Relaxed point defects in HgCd2O3 (R-3m)

Each is one defect in a periodic cell, named by the atoms that it adds and removes. Nearby atoms may have rearranged, and its site needn't be the most stable one. Unless it was free, the lattice is the bulk crystal's, which may come from another functional.

One Cd vacancy (Cd23Hg12O36, net moment 1.9 μB), relaxed in r2SCAN:
71
Lattice="3.4198 -3.9488 -8.9424 -6.8395 1.9744 -8.9424 13.679 7.8976 17.8847" pbc="T T T"
Hg -3.414 -1.968 -17.866
Cd -1.751 -0.998 -14.664
Cd -0.063 -1.981 -12.069
O 1.711 -1.001 -10.95
O -1.561 -0.887 -10.847
Hg 1.693 -1.003 -8.973
Hg -1.683 -0.953 -8.908
Hg 3.415 1.965 -8.941
O 1.689 -1.01 -6.998
O -3.433 1.992 -6.967
O -0.003 1.97 -6.981
O 3.424 1.981 -6.962
Cd 3.416 0.027 -5.85
Cd 0.022 -0.01 -5.798
Cd -1.725 2.953 -5.802
Cd 1.701 2.983 -5.8
Cd 5.131 2.984 -5.772
O 3.419 -1.794 -4.582
O -1.692 0.98 -4.472
O 1.691 1.005 -4.479
O 5.125 1.008 -4.469
O -0.024 3.929 -4.486
O 6.856 3.943 -4.437
Cd -0.004 1.97 -3.156
Cd 3.415 1.996 -3.152
Cd 6.842 1.973 -3.151
Cd 1.751 -1.029 -3.125
Cd 5.078 -1.024 -3.135
O 0.011 0.021 -1.962
O 3.411 0.041 -1.974
O 6.822 0.014 -1.996
O 8.555 2.936 -1.999
O 1.685 2.965 -2.009
O 5.146 2.961 -1.993
Hg 3.411 0.027 0.002
Hg 6.832 0.002 -0.019
Hg 8.573 2.946 -0.022
Hg 1.716 2.955 -0.032
Hg 5.137 2.967 -0.02
Hg 3.422 5.874 0.049
O 1.73 2.947 1.944
O 5.127 2.967 1.961
O 8.584 2.959 1.952
O 3.422 5.947 2.032
O 10.265 5.919 2
O 6.851 5.954 1.983
Cd 3.4 3.945 3.146
Cd 6.818 3.931 3.097
Cd 10.257 3.992 3.232
Cd 5.15 6.898 3.175
Cd 8.594 6.89 3.229
O 8.405 4.84 4.366
O 12.132 4.853 4.374
O 3.409 1.979 4.454
O 10.253 1.981 4.469
O 5.115 4.924 4.477
Cd 5.11 2.953 5.79
Cd 8.569 3.023 5.812
Cd 11.956 3.023 5.828
Cd 6.909 5.9 5.809
O 10.26 3.76 7.05
O 6.81 3.925 6.971
O 13.713 3.944 6.978
O 8.395 6.998 7.038
Hg 13.692 3.972 8.953
Hg 8.492 6.934 8.98
O 8.543 6.908 10.959
O 11.945 6.905 10.963
Cd 10.288 7.886 12.07
O 13.693 5.924 13.416
Cd 11.995 6.903 14.758
